Relaxed structures: Fm-3m Co2FeAl(110) on R-3m Ba3As2O8(01-12)

2 cells of Co2FeAl(110) on 1 of Ba3As2O8(01-12), with [001] along [2-1-10]; the film is strained by +1.9% and −2.2% in the plane and +0.1% along its normal. The learned potential PET-MAD placed the film on the substrate, for up to three pairs of terminations. DFT then relaxed up to 6 Å on each side of the interface, with the rest of the substrate held and the rest of the film rigid, and the same atoms of each slab alone.

The strained slab of Fm-3m Co2FeAl(110) alone (12 Al, 24 Co and 12 Fe atoms), relaxed in r2SCAN+rVV10:
48
Lattice="5.7519 0 0 0 7.8091 0 0 0 23.04" pbc="T T F"
Al 5.348 3.664 6.494
Al 5.348 7.569 6.494
Co 1.045 1.712 6.556
Co 3.9 1.712 6.556
Fe 2.472 3.664 6.631
Co 1.045 5.617 6.556
Co 3.9 5.617 6.556
Fe 2.472 7.569 6.631
Fe 5.348 1.712 8.516
Co 1.03 3.664 8.533
Co 3.915 3.664 8.533
Fe 5.348 5.617 8.516
Co 1.03 7.569 8.533
Co 3.915 7.569 8.533
Al 2.472 1.712 8.56
Al 2.472 5.617 8.56
Co 1.031 1.712 10.53
Co 3.913 1.712 10.53
Fe 2.472 3.664 10.533
Al 5.348 3.664 10.535
Co 1.031 5.617 10.53
Co 3.913 5.617 10.53
Fe 2.472 7.569 10.533
Al 5.348 7.569 10.535
Al 2.472 1.712 12.519
Fe 5.348 1.712 12.519
Co 1.034 3.664 12.519
Co 3.91 3.664 12.519
Al 2.472 5.617 12.519
Fe 5.348 5.617 12.519
Co 1.034 7.569 12.519
Co 3.91 7.569 12.519
Co 1.034 1.712 14.517
Co 3.91 1.712 14.517
Fe 2.472 3.664 14.517
Al 5.348 3.664 14.517
Co 1.034 5.617 14.517
Co 3.91 5.617 14.517
Fe 2.472 7.569 14.517
Al 5.348 7.569 14.517
Al 2.472 1.712 16.515
Fe 5.348 1.712 16.515
Co 1.034 3.664 16.515
Co 3.91 3.664 16.515
Al 2.472 5.617 16.515
Fe 5.348 5.617 16.515
Co 1.034 7.569 16.515
Co 3.91 7.569 16.515
